Relaxed surfaces of RaAs4Ta18Mo16 (P4/mmm)

Miller indices refer to the conventional cell with roughly a = 4.6 Å, c = 32.9 Å. A slab's termination, or an adsorbate's site, needn't be the most stable one. Unless it was free, the lattice is the bulk crystal's, which may come from another functional.

A (001) slab (8 As, 32 Mo, 2 Ra and 36 Ta atoms), relaxed in r2SCAN+rVV10:
78
Lattice="6.4946 0 0 0 6.4946 0 0 0 48.9046" pbc="T T F"
Ra 0 0 8.172
As 1.625 1.625 10.456
As 4.87 1.625 10.456
As 1.625 4.87 10.456
As 4.87 4.87 10.456
Ta 3.247 0 11.785
Ta 0 3.247 11.785
Ta 3.247 3.247 11.753
Ta 0 0 11.872
Mo 1.629 1.629 13.321
Mo 4.866 1.629 13.321
Mo 1.629 4.866 13.321
Mo 4.866 4.866 13.321
Ta 0 0 14.937
Ta 3.247 0 14.924
Ta 0 3.247 14.924
Ta 3.247 3.247 14.921
Mo 1.624 1.624 16.5
Mo 4.87 1.624 16.5
Mo 1.624 4.87 16.5
Mo 4.87 4.87 16.5
Ta 0 0 18.104
Ta 3.247 0 18.1
Ta 0 3.247 18.1
Ta 3.247 3.247 18.097
Mo 1.624 1.624 19.687
Mo 4.871 1.624 19.687
Mo 1.624 4.871 19.687
Mo 4.871 4.871 19.687
Ta 0 0 21.276
Ta 3.247 0 21.275
Ta 0 3.247 21.275
Ta 3.247 3.247 21.273
Mo 1.624 1.624 22.865
Mo 4.871 1.624 22.865
Mo 1.624 4.871 22.865
Mo 4.871 4.871 22.865
Ta 0 0 24.453
Ta 3.247 0 24.452
Ta 0 3.247 24.452
Ta 3.247 3.247 24.451
Mo 1.624 1.624 26.039
Mo 4.871 1.624 26.039
Mo 1.624 4.871 26.039
Mo 4.871 4.871 26.039
Ta 0 0 27.632
Ta 3.247 0 27.63
Ta 0 3.247 27.63
Ta 3.247 3.247 27.629
Mo 1.624 1.624 29.218
Mo 4.871 1.624 29.218
Mo 1.624 4.871 29.218
Mo 4.871 4.871 29.218
Ta 0 0 30.808
Ta 3.247 0 30.805
Ta 0 3.247 30.805
Ta 3.247 3.247 30.801
Mo 1.623 1.623 32.405
Mo 4.872 1.623 32.405
Mo 1.623 4.872 32.405
Mo 4.872 4.872 32.405
Ta 0 0 33.983
Ta 3.247 0 33.98
Ta 0 3.247 33.98
Ta 3.247 3.247 33.968
Mo 1.618 1.618 35.584
Mo 4.876 1.618 35.584
Mo 1.618 4.876 35.584
Mo 4.876 4.876 35.584
Ta 3.247 3.247 37.032
Ta 3.247 0 37.12
Ta 0 3.247 37.12
Ta 0 0 37.152
As 1.623 1.623 38.449
As 4.872 1.623 38.449
As 1.623 4.872 38.449
As 4.872 4.872 38.449
Ra 3.247 3.247 40.732

A (001) slab with As2Mo16RaTa18 beyond the crystal's formula (14 As, 64 Mo, 4 Ra and 72 Ta atoms), relaxed in r2SCAN+rVV10:
154
Lattice="4.5924 0 0 0 9.1848 0 0 0 81.8892" pbc="T T F"
Ra 0 6.907 9.011
As 2.296 4.811 10.421
As 2.296 9.003 10.421
As 0 2.314 10.472
Ta 2.296 2.314 11.68
Ta 0 0.048 11.829
Ta 0 4.581 11.829
Ta 2.296 6.907 11.947
Mo 2.296 0.029 13.322
Mo 0 2.314 13.296
Mo 2.296 4.599 13.322
Mo 0 6.907 13.341
Ta 0 0.031 14.925
Ta 2.296 2.314 14.892
Ta 0 4.597 14.925
Ta 2.296 6.906 14.962
Mo 2.296 0.022 16.504
Mo 0 2.313 16.501
Mo 2.296 4.605 16.504
Mo 0 6.906 16.52
Ta 0 0.023 18.097
Ta 2.296 2.313 18.092
Ta 0 4.603 18.097
Ta 2.296 6.906 18.108
Mo 2.296 0.018 19.688
Mo 0 2.313 19.687
Mo 2.296 4.608 19.688
Mo 0 6.905 19.694
Ta 0 0.017 21.273
Ta 2.296 2.312 21.273
Ta 0 4.608 21.273
Ta 2.296 6.905 21.274
Mo 2.296 0.016 22.863
Mo 0 2.312 22.861
Mo 2.296 4.607 22.863
Mo 0 6.904 22.864
Ta 0 0.015 24.449
Ta 2.296 2.311 24.448
Ta 0 4.606 24.449
Ta 2.296 6.903 24.448
Mo 2.296 0.013 26.031
Mo 0 2.31 26.031
Mo 2.296 4.607 26.031
Mo 0 6.902 26.031
Ta 0 0.013 27.625
Ta 2.296 2.309 27.622
Ta 0 4.605 27.625
Ta 2.296 6.901 27.624
Mo 2.296 0.012 29.209
Mo 0 2.308 29.209
Mo 2.296 4.604 29.209
Mo 0 6.9 29.208
Ta 0 0.01 30.797
Ta 2.296 2.306 30.797
Ta 0 4.602 30.797
Ta 2.296 6.899 30.799
Mo 2.296 0.009 32.399
Mo 0 2.305 32.399
Mo 2.296 4.601 32.399
Mo 0 6.897 32.398
Ta 0 0.007 33.968
Ta 2.296 2.304 33.974
Ta 0 4.599 33.968
Ta 2.296 6.896 33.974
Mo 2.296 0.006 35.579
Mo 0 2.302 35.578
Mo 2.296 4.599 35.579
Mo 0 6.895 35.578
Ta 0 0.005 37.076
Ta 2.296 2.302 37.118
Ta 0 4.597 37.076
Ta 2.296 6.894 37.118
As 2.296 0.006 38.444
As 0 2.3 38.444
As 2.296 4.597 38.444
As 0 6.893 38.444
Ra 0 0 40.945
Ra 0 4.592 40.945
As 0 2.292 43.445
As 2.296 4.587 43.445
As 0 6.885 43.445
As 2.296 9.179 43.445
Ta 2.296 2.291 44.771
Ta 0 4.588 44.813
Ta 2.296 6.883 44.771
Ta 0 9.18 44.813
Mo 0 2.29 46.311
Mo 2.296 4.586 46.311
Mo 0 6.882 46.311
Mo 2.296 9.178 46.311
Ta 2.296 2.289 47.915
Ta 0 4.585 47.921
Ta 2.296 6.881 47.915
Ta 0 9.177 47.921
Mo 0 2.288 49.491
Mo 2.296 4.584 49.49
Mo 0 6.88 49.49
Mo 2.296 9.176 49.49
Ta 2.296 2.286 51.091
Ta 0 4.582 51.092
Ta 2.296 6.878 51.092
Ta 0 9.175 51.092
Mo 0 2.285 52.681
Mo 2.296 4.581 52.68
Mo 0 6.877 52.681
Mo 2.296 9.173 52.68
Ta 2.296 2.284 54.265
Ta 0 4.58 54.264
Ta 2.296 6.876 54.267
Ta 0 9.172 54.264
Mo 0 2.283 55.858
Mo 2.296 4.578 55.858
Mo 0 6.875 55.859
Mo 2.296 9.172 55.858
Ta 2.296 2.282 57.441
Ta 0 4.578 57.44
Ta 2.296 6.874 57.441
Ta 0 9.17 57.44
Mo 0 2.281 59.026
Mo 2.296 4.578 59.026
Mo 0 6.873 59.028
Mo 2.296 9.169 59.026
Ta 2.296 2.28 60.615
Ta 0 4.577 60.617
Ta 2.296 6.872 60.617
Ta 0 9.168 60.617
Mo 0 2.28 62.195
Mo 2.296 4.577 62.201
Mo 0 6.872 62.202
Mo 2.296 9.167 62.201
Ta 2.296 2.279 63.781
Ta 0 4.582 63.792
Ta 2.296 6.872 63.797
Ta 0 9.162 63.792
Mo 0 2.279 65.369
Mo 2.296 4.58 65.385
Mo 0 6.871 65.388
Mo 2.296 9.163 65.385
Ta 2.296 2.278 66.927
Ta 0 4.588 66.964
Ta 2.296 6.871 66.997
Ta 0 9.154 66.964
Mo 0 2.278 68.548
Mo 2.296 4.586 68.568
Mo 0 6.871 68.593
Mo 2.296 9.156 68.568
Ta 2.296 2.278 69.942
Ta 0 4.604 70.06
Ta 0 9.137 70.06
Ta 2.296 6.87 70.209
As 0 6.87 71.418
As 2.296 0.182 71.468
As 2.296 4.374 71.468
Ra 0 2.278 72.878

A (001) slab with As2Mo16Ra3Ta18 beyond the crystal's formula (14 As, 64 Mo, 6 Ra and 72 Ta atoms), relaxed in r2SCAN+rVV10:
156
Lattice="4.5924 0 0 0 9.1848 0 0 0 81.8892" pbc="T T F"
Ra 4.563 4.592 8.052
Ra 2.267 0 8.819
As 4.563 2.086 10.375
As 2.267 4.592 10.446
As 4.563 7.099 10.375
Ta 2.267 2.309 11.824
Ta 4.563 4.592 11.765
Ta 2.267 6.875 11.824
Ta 4.563 0 11.922
Mo 2.267 0 13.326
Mo 4.563 2.298 13.317
Mo 2.267 4.592 13.299
Mo 4.563 6.887 13.317
Ta 2.267 2.301 14.921
Ta 4.563 4.592 14.902
Ta 2.267 6.884 14.921
Ta 4.563 0 14.95
Mo 2.267 0 16.516
Mo 4.563 2.298 16.5
Mo 2.267 4.592 16.495
Mo 4.563 6.886 16.5
Ta 4.563 0 18.102
Ta 2.267 2.301 18.093
Ta 4.563 4.592 18.089
Ta 2.267 6.884 18.093
Mo 2.267 0 19.69
Mo 4.563 2.298 19.685
Mo 2.267 4.592 19.683
Mo 4.563 6.887 19.685
Ta 4.563 0 21.27
Ta 2.267 2.297 21.268
Ta 4.563 4.592 21.266
Ta 2.267 6.888 21.268
Mo 2.267 0 22.858
Mo 4.563 2.297 22.858
Mo 2.267 4.592 22.857
Mo 4.563 6.888 22.858
Ta 4.563 0 24.445
Ta 2.267 2.296 24.445
Ta 4.563 4.592 24.445
Ta 2.267 6.888 24.445
Mo 2.267 0 26.029
Mo 4.563 2.296 26.028
Mo 2.267 4.592 26.028
Mo 4.563 6.889 26.028
Ta 4.563 0 27.622
Ta 2.267 2.296 27.621
Ta 4.563 4.592 27.621
Ta 2.267 6.889 27.621
Mo 2.267 0 29.206
Mo 4.563 2.296 29.207
Mo 2.267 4.592 29.206
Mo 4.563 6.888 29.207
Ta 4.563 0 30.794
Ta 2.267 2.296 30.795
Ta 4.563 4.592 30.794
Ta 2.267 6.888 30.795
Mo 2.267 0 32.396
Mo 4.563 2.296 32.397
Mo 2.267 4.592 32.396
Mo 4.563 6.889 32.397
Ta 4.563 0 33.966
Ta 2.267 2.296 33.971
Ta 4.563 4.592 33.966
Ta 2.267 6.888 33.971
Mo 2.267 0 35.576
Mo 4.563 2.296 35.576
Mo 2.267 4.592 35.576
Mo 4.563 6.889 35.576
Ta 4.563 0 37.073
Ta 2.267 2.296 37.116
Ta 4.563 4.592 37.074
Ta 2.267 6.889 37.116
As 2.267 0 38.442
As 4.563 2.296 38.442
As 2.267 4.592 38.442
As 4.563 6.889 38.442
Ra 4.563 0 40.945
Ra 4.563 4.592 40.945
As 2.267 0 43.447
As 4.563 2.296 43.447
As 2.267 4.592 43.447
As 4.563 6.889 43.447
Ta 4.563 0 44.816
Ta 2.267 2.296 44.773
Ta 4.563 4.592 44.816
Ta 2.267 6.889 44.773
Mo 2.267 0 46.313
Mo 4.563 2.296 46.313
Mo 2.267 4.592 46.313
Mo 4.563 6.889 46.313
Ta 4.563 0 47.923
Ta 2.267 2.296 47.918
Ta 4.563 4.592 47.923
Ta 2.267 6.888 47.918
Mo 2.267 0 49.493
Mo 4.563 2.296 49.493
Mo 2.267 4.592 49.494
Mo 4.563 6.889 49.493
Ta 4.563 0 51.095
Ta 2.267 2.296 51.094
Ta 4.563 4.592 51.095
Ta 2.267 6.888 51.094
Mo 2.267 0 52.683
Mo 4.563 2.296 52.682
Mo 2.267 4.592 52.684
Mo 4.563 6.888 52.682
Ta 4.563 0 54.268
Ta 2.267 2.296 54.269
Ta 4.563 4.592 54.269
Ta 2.267 6.889 54.269
Mo 2.267 0 55.861
Mo 4.563 2.296 55.861
Mo 2.267 4.592 55.861
Mo 4.563 6.889 55.861
Ta 4.563 0 57.444
Ta 2.267 2.296 57.444
Ta 4.563 4.592 57.444
Ta 2.267 6.888 57.444
Mo 2.267 0 59.031
Mo 4.563 2.297 59.031
Mo 2.267 4.592 59.032
Mo 4.563 6.888 59.031
Ta 4.563 0 60.619
Ta 2.267 2.297 60.621
Ta 4.563 4.592 60.623
Ta 2.267 6.888 60.621
Mo 2.267 0 62.199
Mo 4.563 2.298 62.205
Mo 2.267 4.592 62.206
Mo 4.563 6.887 62.205
Ta 4.563 0 63.787
Ta 2.267 2.301 63.796
Ta 4.563 4.592 63.801
Ta 2.267 6.884 63.796
Mo 2.267 0 65.373
Mo 4.563 2.298 65.389
Mo 2.267 4.592 65.394
Mo 4.563 6.886 65.389
Ta 4.563 0 66.939
Ta 2.267 2.301 66.968
Ta 4.563 4.592 66.988
Ta 2.267 6.884 66.968
Mo 2.267 0 68.563
Mo 4.563 2.298 68.572
Mo 2.267 4.592 68.59
Mo 4.563 6.887 68.572
Ta 4.563 0 69.967
Ta 2.267 2.309 70.065
Ta 4.563 4.592 70.124
Ta 2.267 6.875 70.065
As 2.267 4.592 71.444
As 4.563 2.086 71.514
As 4.563 7.099 71.514
Ra 2.267 0 73.071
Ra 4.563 4.592 73.837

A (001) slab with Ra beyond the crystal's formula (4 As, 16 Mo, 2 Ra and 18 Ta atoms), relaxed in r2SCAN+rVV10:
40
Lattice="4.5924 0 0 0 4.5924 0 0 0 48.9046" pbc="T T F"
Ra 0 0 8.071
As 2.296 0 10.454
As 0 2.296 10.454
Ta 0 0 11.832
Ta 2.296 2.296 11.785
Mo 2.296 0 13.324
Mo 0 2.296 13.324
Ta 0 0 14.935
Ta 2.296 2.296 14.927
Mo 2.296 0 16.502
Mo 0 2.296 16.502
Ta 0 0 18.103
Ta 2.296 2.296 18.101
Mo 2.296 0 19.691
Mo 0 2.296 19.691
Ta 0 0 21.275
Ta 2.296 2.296 21.276
Mo 2.296 0 22.868
Mo 0 2.296 22.868
Ta 0 0 24.452
Ta 2.296 2.296 24.452
Mo 2.296 0 26.037
Mo 0 2.296 26.037
Ta 0 0 27.629
Ta 2.296 2.296 27.629
Mo 2.296 0 29.213
Mo 0 2.296 29.213
Ta 0 0 30.801
Ta 2.296 2.296 30.803
Mo 2.296 0 32.403
Mo 0 2.296 32.403
Ta 0 0 33.97
Ta 2.296 2.296 33.978
Mo 2.296 0 35.58
Mo 0 2.296 35.58
Ta 0 0 37.072
Ta 2.296 2.296 37.12
As 2.296 0 38.451
As 0 2.296 38.451
Ra 0 0 40.834

A (001) slab with As2Ra2 beyond the crystal's formula (10 As, 32 Mo, 4 Ra and 36 Ta atoms), relaxed in r2SCAN+rVV10:
82
Lattice="6.4946 0 0 0 6.4946 0 0 0 53.9023" pbc="T T F"
As 6.48 3.262 9.659
Ra 6.481 0.014 10.414
Ra 3.233 3.261 10.414
As 1.613 1.635 12.965
As 4.857 1.635 12.965
As 1.612 4.885 12.965
As 4.857 4.885 12.965
Ta 6.482 3.26 14.248
Ta 3.235 0.012 14.302
Ta 6.482 0.012 14.305
Ta 3.235 3.26 14.305
Mo 1.611 1.636 15.82
Mo 4.86 1.636 15.82
Mo 1.611 4.882 15.82
Mo 4.86 4.882 15.82
Ta 3.236 0.011 17.426
Ta 6.483 0.011 17.427
Ta 3.236 3.259 17.427
Ta 6.483 3.259 17.41
Mo 1.613 1.634 18.998
Mo 4.861 1.634 18.998
Mo 1.613 4.88 18.998
Mo 4.861 4.88 18.998
Ta 3.239 0.009 20.6
Ta 6.486 0.009 20.599
Ta 3.239 3.256 20.599
Ta 6.486 3.256 20.594
Mo 1.617 1.63 22.184
Mo 4.864 1.63 22.184
Mo 1.617 4.878 22.184
Mo 4.864 4.878 22.184
Ta 3.243 0.005 23.775
Ta 6.49 0.005 23.773
Ta 3.243 3.252 23.773
Ta 6.49 3.252 23.774
Mo 1.621 1.626 25.364
Mo 4.869 1.626 25.364
Mo 1.621 4.873 25.364
Mo 4.869 4.873 25.364
Ta 0 0 26.951
Ta 3.247 0 26.951
Ta 0 3.247 26.951
Ta 3.247 3.247 26.951
Mo 1.626 1.621 28.539
Mo 4.873 1.621 28.539
Mo 1.626 4.869 28.539
Mo 4.873 4.869 28.539
Ta 0.005 3.243 30.129
Ta 3.252 3.243 30.13
Ta 0.005 6.49 30.13
Ta 3.252 6.49 30.127
Mo 1.63 1.617 31.718
Mo 4.878 1.617 31.718
Mo 1.63 4.864 31.718
Mo 4.878 4.864 31.718
Ta 0.008 3.239 33.308
Ta 3.256 3.239 33.304
Ta 0.009 6.486 33.304
Ta 3.256 6.486 33.303
Mo 1.633 1.614 34.904
Mo 4.882 1.614 34.904
Mo 1.633 4.86 34.904
Mo 4.882 4.86 34.904
Ta 0.011 3.236 36.492
Ta 3.259 3.236 36.475
Ta 0.011 6.483 36.475
Ta 3.259 6.483 36.476
Mo 1.635 1.612 38.082
Mo 4.883 1.612 38.082
Mo 1.635 4.859 38.082
Mo 4.883 4.859 38.082
Ta 3.26 3.235 39.597
Ta 0.012 6.482 39.597
Ta 3.26 6.482 39.6
Ta 0.012 3.235 39.654
As 1.637 1.61 40.938
As 4.882 1.61 40.938
As 1.638 4.86 40.938
As 4.882 4.86 40.938
Ra 3.262 3.233 43.488
Ra 0.014 6.48 43.488
As 0.015 3.232 44.244
